Relaxed surfaces of AlO2H (Cmc21)

Miller indices refer to the conventional cell with roughly a = 2.9 Å, b = 12.2 Å, c = 3.7 Å. A slab's termination, or an adsorbate's site, needn't be the most stable one. Unless it was free, the lattice is the bulk crystal's, which may come from another functional.

A (010) slab (6 Al, 6 H and 12 O atoms), relaxed in r2SCAN:
24
Lattice="2.8663 0 0 0 3.6983 0 0 0 31.516" pbc="T T F"
H 0 0.166 7.067
O 0 0.932 7.647
Al 1.433 0.934 8.878
O 1.433 2.777 9.217
O 0 0.93 10.197
Al 0 2.781 10.535
O 1.433 2.797 11.765
H 1.433 2.092 12.456
H 1.433 0.243 13.008
O 1.433 0.948 13.699
Al 0 0.932 14.931
O 0 2.78 15.27
O 1.433 0.93 16.246
Al 1.433 2.781 16.585
O 0 2.797 17.817
H 0 2.092 18.508
H 0 0.242 19.06
O 0 0.948 19.751
Al 1.433 0.932 20.981
O 1.433 2.779 21.319
O 0 0.928 22.299
Al 0 2.783 22.638
O 1.433 2.781 23.869
H 1.433 2.015 24.449

A (130) slab (10 Al, 10 H and 20 O atoms), relaxed in r2SCAN:
40
Lattice="3.6983 0 0 0 7.421 0 0 0 24.3844" pbc="T T F"
O 2.915 6.579 7.03
H 2.095 7.084 7.082
O 0.933 4.461 7.154
Al 2.796 4.882 7.476
H 0.217 0.307 7.628
Al 0.919 2.765 7.789
O 2.77 2.96 7.834
O 0.89 0.939 8.034
O 2.786 4.979 9.373
O 0.916 2.927 9.642
H 2.087 5.573 9.744
Al 2.766 3.176 9.84
Al 0.914 0.977 9.928
H 0.231 6.011 9.986
O 2.761 1.278 10.165
O 0.932 6.584 10.384
O 2.78 3.309 11.704
O 0.912 1.205 11.898
Al 2.763 1.464 12.108
H 2.065 3.877 12.09
H 0.216 4.323 12.294
Al 0.914 6.735 12.276
O 2.761 6.995 12.486
O 0.931 4.891 12.68
O 2.781 1.615 14.001
O 0.912 6.922 14.22
H 2.08 2.188 14.399
Al 0.917 5.024 14.545
Al 2.763 7.222 14.456
H 0.238 2.626 14.641
O 2.766 5.272 14.743
O 0.937 3.221 15.011
O 2.739 7.26 16.35
O 0.921 5.239 16.55
Al 2.768 5.434 16.595
H 2.066 0.471 16.757
Al 0.947 3.318 16.908
O 2.782 3.738 17.23
H 0.246 1.116 17.302
O 1.066 1.62 17.354

A (151) slab (14 Al, 14 H and 28 O atoms), relaxed in r2SCAN with the first 22 atoms held:
56
Lattice="4.679 0 0 -0.2893 8.2864 0 0 0 24.7096" pbc="T T F"
O 2.779 0.921 10.467
Al 3.659 2.655 10.54
O -0.13 4.321 10.561
H 3.992 5.121 10.718
O 0.44 1.634 11.135
O 3.087 6.506 11.055
Al 3.953 8.185 11.063
H 0.774 4.748 11.921
O 0.734 7.659 12.12
Al 1.903 1.106 12.194
O 2.793 2.773 12.215
H 2.236 3.572 12.372
O 1.332 4.957 12.709
Al 2.197 6.637 12.717
O 3.363 0.086 12.788
H 3.697 3.2 13.575
O 3.657 6.11 13.774
Al -0.142 7.844 13.847
O 1.037 1.224 13.869
H 0.48 2.024 14.026
O 4.255 3.409 14.363
Al 0.441 5.088 14.37
O 3.055 7.221 6.87
H 1.522 1.57 6.988
H 2.534 8.026 6.97
O 1.727 4.145 7.177
Al 2.583 5.697 7.488
O 2.206 1.473 7.661
Al 3.039 3.152 7.926
O 3.962 4.747 7.922
H 4.194 7.993 8.558
O 4.529 2.475 8.765
Al 0.718 4.254 8.852
O 1.557 5.941 8.968
H 0.996 6.751 9.087
O 0.121 8.098 9.314
Al 1.317 1.477 9.431
O 2.162 3.209 9.539
H 2.489 6.318 10.301
O 1.325 6.822 14.407
H 2.027 1.581 15.199
O 1.925 4.568 15.373
Al 2.783 6.334 15.537
O 3.704 7.929 15.503
H 3.57 0.46 15.823
O 2.534 1.838 16.004
Al 3.374 3.548 16.107
O 4.236 5.267 16.109
O 0.135 3.035 17.035
Al 1.058 4.69 17.007
O 1.855 6.351 17.169
Al 1.547 2.148 17.502
H 1.541 7.179 17.57
O 2.382 3.698 17.747
O 1.513 0.674 18.39
H 0.892 0.546 19.107

A (001) slab (6 Al, 6 H and 12 O atoms), relaxed in r2SCAN with the first 8 atoms held:
24
Lattice="2.8663 0 0 -1.4332 6.0486 0 0 0 23.871" pbc="T T F"
H 1.433 5.774 10.658
O 1.433 2.535 11.346
Al 0 3.851 11.348
O 1.433 5.083 11.364
H 0 0.275 12.507
O 0 0.966 13.213
Al 1.433 2.197 13.197
O 0 3.513 13.195
H 1.433 5.693 6.789
O 1.433 4.817 7.183
O 1.433 2.477 7.62
Al 0 3.613 7.662
H 0 0.369 8.716
O 0 0.963 9.474
Al 1.433 2.201 9.542
O 0 3.53 9.466
H 1.433 5.816 14.589
O 1.433 2.483 15.009
Al 0 3.836 15.134
O 1.433 5.009 15.128
Al 1.433 2.221 16.843
O 0 3.389 16.92
H 0 0.091 17.126
O 0 1.051 17.212

A (150) slab (12 Al, 12 H and 24 O atoms), relaxed in r2SCAN:
48
Lattice="3.6983 0 0 0 9.3774 0 0 0 24.5929" pbc="T T F"
H 0.194 1.948 7.004
O 0.936 2.344 7.472
O 0.941 5.975 7.48
Al 0.934 4.189 7.712
O 2.782 4.344 7.761
O 2.911 8.053 7.827
Al 2.801 6.303 7.895
H 2.102 8.521 8.072
H 0.225 8.908 8.756
O 0.884 0.042 9.322
Al 0.916 1.879 9.348
O 0.921 3.882 9.525
O 2.762 2.161 9.615
O 2.781 5.932 9.749
Al 2.771 4.066 9.789
H 2.087 6.416 10.268
H 0.233 6.757 10.646
O 0.941 7.203 11.168
Al 0.91 9.088 11.171
O 0.914 1.659 11.284
O 2.757 9.309 11.468
Al 2.765 1.847 11.559
O 2.784 3.744 11.619
H 2.068 4.196 12.136
H 0.219 4.566 12.457
O 0.935 5.017 12.974
Al 0.916 6.914 13.034
O 0.908 8.83 13.125
O 2.764 7.103 13.309
O 2.79 1.559 13.425
Al 2.759 9.051 13.422
H 2.082 2.005 13.947
H 0.238 2.346 14.325
O 0.932 2.829 14.844
Al 0.922 4.696 14.804
O 0.913 6.6 14.978
O 2.77 4.88 15.068
Al 2.765 6.882 15.245
O 2.733 8.72 15.271
H 2.074 9.231 15.837
H 0.253 0.24 16.521
Al 0.952 2.459 16.697
O 1.062 0.708 16.766
O 0.933 4.418 16.831
Al 2.783 4.572 16.881
O 2.79 2.786 17.113
O 2.785 6.417 17.121
H 2.044 6.813 17.589

A (021) slab (8 Al, 8 H and 16 O atoms), relaxed in r2SCAN with the first 13 atoms held:
32
Lattice="2.8663 0 0 -1.4332 7.0896 0 0 0 25.6619" pbc="T T F"
Al 0 6.553 10.992
O 1.433 2.897 11.077
H 1.433 4.553 11.406
O 1.433 5.51 11.647
Al 0 1.839 11.707
O 1.433 0.715 12.391
H 1.433 5.048 13.27
O 0 2.514 13.459
Al 1.433 1.392 14.147
O 1.433 4.827 14.233
H 1.433 6.482 14.561
O 0 0.35 14.803
Al 0 3.768 14.862
H 1.433 0.707 6.878
O 1.433 5.768 7.123
O 1.433 0.912 7.821
Al 0 4.777 7.751
H 1.433 2.575 7.972
O 1.433 3.559 8.003
Al 1.433 6.961 8.563
O 0 5.839 9.24
H 1.433 3.034 10.118
O 0 0.598 10.245
O 1.433 2.648 15.502
O 0 4.458 16.54
H 0 0.12 16.648
Al 1.433 3.342 17.364
O 1.433 6.819 17.542
O 0 2.379 17.951
Al 0 5.59 17.961
H 0 1.417 18.069
O 1.433 4.703 18.644

A (031) slab (16 Al, 16 H and 32 O atoms), relaxed in r2SCAN with the first 26 atoms held:
64
Lattice="2.8663 0 0 0 16.4146 0 0 0 26.1553" pbc="T T F"
H 1.433 1.914 11.048
O 1.433 13.907 11.019
Al 0 5.452 11.249
Al 1.433 7.921 11.493
O 0 15.878 11.721
O 1.433 1.881 12.035
H 1.433 3.569 12.039
O 1.433 4.555 12.092
O 0 6.95 12.381
H 0 11.371 12.411
Al 1.433 14.909 12.611
Al 0 0.964 12.856
O 1.433 8.92 13.083
O 0 11.338 13.398
H 0 13.026 13.402
O 0 14.012 13.455
O 1.433 16.407 13.744
H 1.433 4.414 13.774
Al 0 7.952 13.974
Al 1.433 10.421 14.219
O 0 1.963 14.446
O 1.433 4.381 14.761
H 1.433 6.069 14.765
O 1.433 7.055 14.818
O 0 9.45 15.107
H 0 13.871 15.137
H 0 6.403 7.027
O 1.433 4.079 7.571
O 0 6.478 7.985
Al 0 3.215 8.351
H 1.433 15.439 8.367
O 1.433 2.049 8.813
Al 1.433 5.514 8.756
O 0 13.476 8.947
H 1.433 1.086 9.005
O 1.433 15.805 9.261
O 0 4.492 9.649
H 0 8.459 9.651
Al 1.433 12.604 9.734
O 0 11.451 10.191
Al 0 14.899 10.16
O 1.433 6.448 10.35
H 0 10.483 10.374
O 0 8.8 10.557
Al 1.433 0.991 15.405
Al 0 3.453 15.601
O 1.433 11.42 15.717
O 0 13.871 16.124
O 0 0.133 16.192
H 0 15.572 16.255
O 1.433 2.504 16.462
H 1.433 7.128 16.72
Al 0 10.472 16.763
Al 1.433 12.798 16.87
O 0 4.453 17.127
O 1.433 9.661 17.544
O 1.433 6.952 17.682
O 0 12.086 17.733
H 1.433 8.729 17.819
Al 1.433 3.487 18.109
Al 0 5.806 18.317
H 0 1.64 18.884
O 0 2.597 18.877
O 1.433 5.044 19.149

A (041) slab (10 Al, 10 H and 20 O atoms), relaxed in r2SCAN with the first 16 atoms held:
40
Lattice="2.8663 0 0 -1.4332 9.5549 0 0 0 26.3708" pbc="T T F"
Al 1.433 6.983 11.226
Al 0 4.504 11.336
H 1.433 0.974 11.642
O 0 6.148 12.243
O 1.433 3.737 12.299
H 1.433 2.753 12.387
O 1.433 1.082 12.624
O 1.433 8.199 12.657
Al 0 0.291 13.567
Al 0 7.367 13.677
H 1.433 3.837 13.984
O 1.433 6.6 14.64
O 0 9.011 14.585
H 1.433 5.616 14.728
O 0 1.507 14.998
O 1.433 3.945 14.965
H 0 4.829 7.022
O 1.433 2.604 7.903
O 0 5.039 7.959
Al 0 1.862 8.801
Al 1.433 4.199 8.862
H 0 7.266 9.329
O 1.433 0.775 9.43
H 0 9.398 9.738
O 0 3.321 9.894
O 0 7.725 10.181
O 1.433 5.36 10.305
Al 0 3.139 15.924
Al 1.433 0.674 16.075
H 1.433 6.892 16.501
O 1.433 2.328 16.912
O 1.433 9.521 16.998
O 0 4.347 17.295
H 1.433 8.604 17.328
O 1.433 6.882 17.48
Al 0 5.841 18.281
Al 1.433 3.521 18.401
O 1.433 5.214 19.218
O 0 2.748 19.289
H 0 1.794 19.375

A (043) slab (18 Al, 18 H and 36 O atoms), relaxed in r2SCAN with the first 28 atoms held:
72
Lattice="2.8663 0 0 -1.4332 19.5954 0 0 0 24.9496" pbc="T T F"
Al 0 2.519 10.608
H 1.433 5.246 10.748
Al 0 7.287 10.661
O 1.433 1.3 11.103
O 1.433 6.152 11.14
O 0 10.663 11.299
O 0 15.502 11.304
H 1.433 18.033 11.526
Al 1.433 9.517 11.749
Al 1.433 14.284 11.803
H 0 12.243 11.89
O 0 8.297 12.244
O 0 13.15 12.282
O 0 2.903 12.446
O 1.433 17.66 12.44
H 1.433 5.435 12.668
Al 1.433 1.686 12.944
Al 0 16.514 12.891
H 1.433 19.241 13.031
O 0 0.551 13.423
O 1.433 15.294 13.386
O 1.433 5.061 13.582
O 1.433 9.901 13.588
H 0 12.432 13.809
Al 0 3.915 14.032
Al 0 8.683 14.086
H 1.433 6.642 14.173
O 1.433 2.696 14.527
H 0 9.426 6.705
O 0 8.927 7.524
O 0 14.107 7.865
H 1.433 16.204 7.974
H 0 10.811 8.288
O 0 11.778 8.328
Al 1.433 13.065 8.325
Al 1.433 7.936 8.42
O 0 6.898 8.783
O 1.433 16.207 8.938
O 0 1.573 8.994
H 1.433 3.816 9.15
H 1.433 17.885 9.361
Al 1.433 0.512 9.464
Al 0 15.087 9.51
O 1.433 18.851 9.497
O 1.433 13.847 9.96
O 1.433 3.685 10.104
O 1.433 8.563 10.107
H 0 10.978 10.386
O 1.433 7.569 14.498
O 0 12.022 14.697
O 0 16.931 14.651
H 0 0.075 15.246
Al 1.433 10.94 15.202
Al 1.433 15.676 15.319
O 0 9.659 15.651
H 0 13.662 15.708
O 0 14.63 15.717
O 0 4.363 15.802
O 1.433 19.104 16.039
Al 0 17.828 16.235
Al 1.433 3.148 16.455
H 1.433 7.206 16.471
O 1.433 16.835 16.767
H 0 1.137 16.885
O 0 2.103 16.909
O 1.433 11.299 16.998
O 1.433 6.586 17.218
Al 0 5.298 17.372
Al 0 10.215 17.416
O 1.433 4.312 17.914
O 1.433 9.288 18.232
H 1.433 8.337 18.398

A (023) slab (18 Al, 18 H and 36 O atoms), relaxed in r2SCAN with the first 29 atoms held:
72
Lattice="2.8663 0 0 -1.4332 18.5188 0 0 0 25.8386" pbc="T T F"
O 1.433 14.522 10.697
O 0 3.257 11.105
H 1.433 18.466 11.078
Al 1.433 1.968 11.37
O 0 11.095 11.413
O 0 0.765 11.631
Al 1.433 9.885 11.644
H 1.433 5.704 11.792
O 0 8.595 11.905
H 0 12.539 12.286
O 0 15.849 12.313
O 1.433 5.168 12.621
Al 1.433 14.56 12.578
O 0 13.357 12.839
Al 0 3.958 12.852
H 1.433 18.296 13
O 1.433 2.669 13.113
H 1.433 6.612 13.494
O 1.433 9.923 13.521
Al 0 8.634 13.786
O 1.433 17.76 13.829
O 1.433 7.43 14.047
Al 0 16.55 14.06
H 0 12.37 14.208
O 1.433 15.261 14.321
H 0 0.686 14.702
O 0 3.996 14.729
Al 1.433 2.707 14.994
O 0 11.833 15.037
H 0 10.755 6.798
O 0 9.985 7.37
H 1.433 4.955 8.031
Al 1.433 8.897 8.089
O 0 7.794 8.273
H 0 11.809 8.588
O 1.433 4.241 8.674
O 0 12.764 8.723
O 0 15.139 8.677
Al 1.433 14.059 8.954
Al 0 3.072 9.315
H 1.433 17.38 9.255
O 1.433 1.967 9.43
H 1.433 5.91 9.8
O 1.433 9.215 9.866
Al 0 7.884 10.21
O 1.433 17.028 10.152
O 1.433 6.691 10.375
Al 0 15.83 10.485
H 0 11.62 10.603
O 0 1.527 15.204
Al 1.433 10.657 15.34
O 0 9.307 15.486
H 1.433 6.545 15.599
O 0 16.641 15.877
O 1.433 5.874 16.297
H 0 13.261 16.321
Al 1.433 15.314 16.307
Al 0 4.722 16.526
O 0 14.206 16.519
O 1.433 3.373 16.72
H 0 0.787 17.051
O 1.433 10.591 17.157
Al 0 9.431 17.341
Al 0 17.269 17.591
O 0 0.039 17.672
O 1.433 8.365 17.934
O 1.433 16.195 17.943
H 1.433 7.406 18.044
O 0 4.707 18.38
Al 1.433 3.559 18.555
H 0 1.521 19.144
O 0 2.485 19.173

A (011) slab (12 Al, 12 H and 24 O atoms), relaxed in r2SCAN with the first 21 atoms held:
48
Lattice="2.8663 0 0 0 12.6499 0 0 0 24.8418" pbc="T T F"
O 1.433 1.613 10.333
H 1.433 5.575 10.336
Al 0 7.615 10.434
H 0 11.374 10.497
O 1.433 6.442 10.808
O 0 10.92 11.373
Al 1.433 9.738 11.719
O 0 3.089 11.816
O 0 8.479 12.101
H 0 12.441 12.104
Al 1.433 1.831 12.202
H 1.433 5.59 12.265
O 0 0.658 12.577
O 1.433 5.135 13.142
Al 0 3.953 13.487
O 1.433 9.954 13.584
O 1.433 2.694 13.87
H 1.433 6.656 13.873
Al 0 8.696 13.97
H 0 12.456 14.033
O 1.433 7.523 14.345
H 0 10.156 6.751
O 0 9.496 7.446
O 0 2.053 8.269
Al 1.433 8.455 8.256
H 0 11.378 8.443
O 0 7.38 8.529
O 0 12.34 8.524
Al 1.433 0.988 8.638
H 1.433 4.307 8.631
O 1.433 4.067 9.564
Al 0 2.89 9.999
O 1.433 8.923 9.997
O 0 11.963 14.879
O 0 4.211 15.291
Al 1.433 10.848 15.294
O 0 9.53 15.613
Al 1.433 2.917 15.832
H 0 0.871 16.055
O 0 1.833 16.14
H 1.433 6.944 16.225
Al 0 4.975 16.949
O 1.433 6.271 16.926
O 1.433 11.024 17.116
O 1.433 3.935 17.387
Al 0 9.902 17.423
O 1.433 8.898 18.141
H 1.433 7.935 18.218

A (061) slab (12 Al, 12 H and 24 O atoms), relaxed in r2SCAN with the first 22 atoms held:
48
Lattice="2.8663 0 0 -1.4332 12.6365 0 0 0 26.7139" pbc="T T F"
H 0 10.999 10.903
Al 0 3.135 11.315
O 0 9.4 11.445
O 0 4.919 11.903
O 1.433 7.01 11.929
H 0 12.359 12.271
O 1.433 2.559 12.404
Al 1.433 8.798 12.518
H 1.433 1.609 12.673
Al 0 6.382 13.086
O 1.433 0.011 13.215
O 0 8.166 13.673
O 1.433 10.258 13.7
H 1.433 2.97 14.041
O 1.433 5.806 14.174
Al 1.433 12.045 14.289
H 1.433 4.856 14.443
Al 0 9.629 14.856
O 1.433 3.258 14.985
O 0 11.413 15.443
O 0 0.868 15.47
H 1.433 6.217 15.811
H 0 2.496 7.031
O 0 2.927 7.889
O 1.433 0.542 8.397
H 0 5.788 8.792
Al 1.433 2.343 8.962
Al 0 0.053 9.443
O 0 6.166 9.675
O 1.433 3.778 10.146
O 0 1.708 10.155
O 0 11.817 10.36
H 0 8.91 10.611
Al 1.433 5.553 10.755
O 1.433 9.093 15.909
Al 0 2.615 16.072
H 1.433 8.194 16.296
Al 1.433 0.22 16.659
O 1.433 6.502 16.763
O 1.433 1.981 17.22
O 0 4.033 17.201
O 1.433 12.24 17.699
Al 0 5.715 17.808
H 1.433 11.288 17.833
Al 1.433 3.469 18.438
O 1.433 5.312 18.868
O 0 2.907 19.475
H 0 2.014 19.821
